Relaxed structures: R-3m Bi(01-12) on P63mc AlN(10-10)

2 cells of Bi(01-12) on 3 of AlN(10-10), with [01-1-1] along [0001]; the film is strained by +3.8% and +2.8% in the plane and −1.1% along its normal. The learned potential PET-MAD placed the film on the substrate, for up to three pairs of terminations. DFT then relaxed up to 6 Å on each side of the interface, with the rest of the substrate held and the rest of the film rigid, and the same atoms of each slab alone.

The strained slab of R-3m Bi(01-12) alone (Bi16), relaxed in r2SCAN+rVV10:
16
Lattice="0 4.9718 0 -9.3047 0 0 0 0 23.04" pbc="T T F"
Bi -4.697 2.946 6.741
Bi -0.045 2.942 6.74
Bi -7.023 4.951 6.748
Bi -2.37 4.951 6.743
Bi -7.019 0.454 9.758
Bi -2.367 0.455 9.759
Bi -4.692 2.482 9.753
Bi -0.04 2.482 9.751
Bi -6.999 0.221 13.256
Bi -2.347 0.221 13.256
Bi -4.673 3.165 13.255
Bi -0.021 3.165 13.255
Bi -7.011 0.733 16.3
Bi -2.358 0.733 16.3
Bi -4.684 2.727 16.287
Bi -0.031 2.727 16.287
